Relaxed structures: Im-3m Mo(110) on I41/amd HfSiO4(101)

4 cells of Mo(110) on 1 of HfSiO4(101), with [1-11] along [1-1-1]; the film is strained by +4.1% and −0.5% in the plane and −1.2% along its normal. The learned potential PET-MAD placed the film on the substrate, for up to three pairs of terminations. DFT then relaxed up to 6 Å on each side of the interface, with the rest of the substrate held and the rest of the film rigid, and the same atoms of each slab alone.

The interface (Hf10Mo24O40Si10), relaxed in r2SCAN+rVV10:
84
Lattice="5.5123 0 0 1.6124 5.2712 0 0 0 48" pbc="T T F"
O 5.481 1.599 7.246
O 3.131 4.772 7.245
Hf 4.502 3.33 7.416
O 2.877 2.126 7.705
Si 0.278 0.205 7.986
O 6.062 4.485 8.063
Si 2.955 2.187 9.283
O 4.289 3.175 9.429
O 0.404 0.3 9.665
O 3.137 0.805 10.093
O 1.688 2.768 10.093
Hf 5.818 4.306 10.38
Hf 1.39 1.03 11.454
O 5.473 2.537 11.803
O 4.026 4.492 11.803
O 6.779 5.015 12.067
O 2.858 2.115 12.557
Si 4.162 3.079 12.577
O 1.097 0.812 13.699
Si 6.918 5.118 13.68
O 4.301 3.182 14.19
O 4.002 0.392 14.476
O 1.545 3.712 14.476
Hf 2.55 1.886 14.783
Hf 5.306 3.925 15.885
O 2.241 0.149 16.192
O 0.798 2.1 16.192
O 3.554 2.63 16.478
Si 0.937 0.693 16.988
O 6.758 5 16.969
Si 3.693 2.733 18.091
O 4.997 3.697 18.111
O 1.077 0.796 18.601
O 3.833 1.326 18.888
O 2.389 3.277 18.888
Hf 6.449 4.772 19.194
Hf 2.081 1.54 20.297
O 6.141 3.034 20.603
O 4.698 4.985 20.603
O 0.329 0.244 20.889
O 3.533 2.614 21.38
Si 4.837 3.579 21.4
Si 0.469 0.347 22.502
O 1.773 1.312 22.522
O 4.97 3.678 23.019
O 4.661 0.885 23.27
O 2.21 4.198 23.27
Hf 3.228 2.388 23.617
Hf 5.977 4.422 24.688
O 2.964 0.676 25.052
O 1.513 2.637 25.051
O 4.218 3.122 25.351
O 0.37 0.274 25.64
Si 1.677 1.241 25.866
Si 4.343 3.214 26.977
O 5.654 4.185 26.965
O 1.76 1.302 27.479
Hf 0.047 0.036 27.747
O 4.595 1.83 27.761
O 3.093 3.86 27.761
Mo 1.91 1.415 29.876
Mo 4.707 1.52 29.961
Mo 2.829 4.059 29.961
Mo 5.587 4.135 30.05
Mo 0.204 0.153 32.146
Mo 2.951 0.156 32.094
Mo 1.01 2.78 32.094
Mo 3.735 2.766 32.099
Mo 1.984 1.47 34.309
Mo 4.736 1.469 34.3
Mo 2.788 4.102 34.3
Mo 5.531 4.094 34.306
Mo 0.197 0.149 36.521
Mo 2.954 0.149 36.521
Mo 1.004 2.785 36.521
Mo 3.76 2.785 36.521
Mo 1.983 1.465 38.718
Mo 4.739 1.465 38.718
Mo 2.789 4.101 38.718
Mo 5.545 4.101 38.718
Mo 0.199 0.147 40.807
Mo 2.955 0.147 40.807
Mo 1.005 2.783 40.807
Mo 3.761 2.783 40.807

The strained slab of Im-3m Mo(110) alone (Mo24), relaxed in r2SCAN+rVV10:
24
Lattice="5.5123 0 0 1.6124 5.2712 0 0 0 24" pbc="T T F"
Mo 1.962 1.461 6.576
Mo 4.718 1.462 6.576
Mo 2.769 4.097 6.576
Mo 5.524 4.096 6.576
Mo 0.18 0.145 8.665
Mo 2.936 0.145 8.665
Mo 0.986 2.781 8.665
Mo 3.742 2.78 8.665
Mo 1.961 1.463 10.874
Mo 4.717 1.463 10.874
Mo 2.767 4.099 10.874
Mo 5.523 4.099 10.874
Mo 0.178 0.147 13.094
Mo 2.934 0.147 13.094
Mo 0.985 2.783 13.094
Mo 3.741 2.783 13.094
Mo 1.964 1.463 15.291
Mo 4.72 1.463 15.291
Mo 2.77 4.099 15.291
Mo 5.526 4.099 15.291
Mo 0.18 0.145 17.38
Mo 2.936 0.145 17.38
Mo 0.986 2.781 17.38
Mo 3.742 2.781 17.38
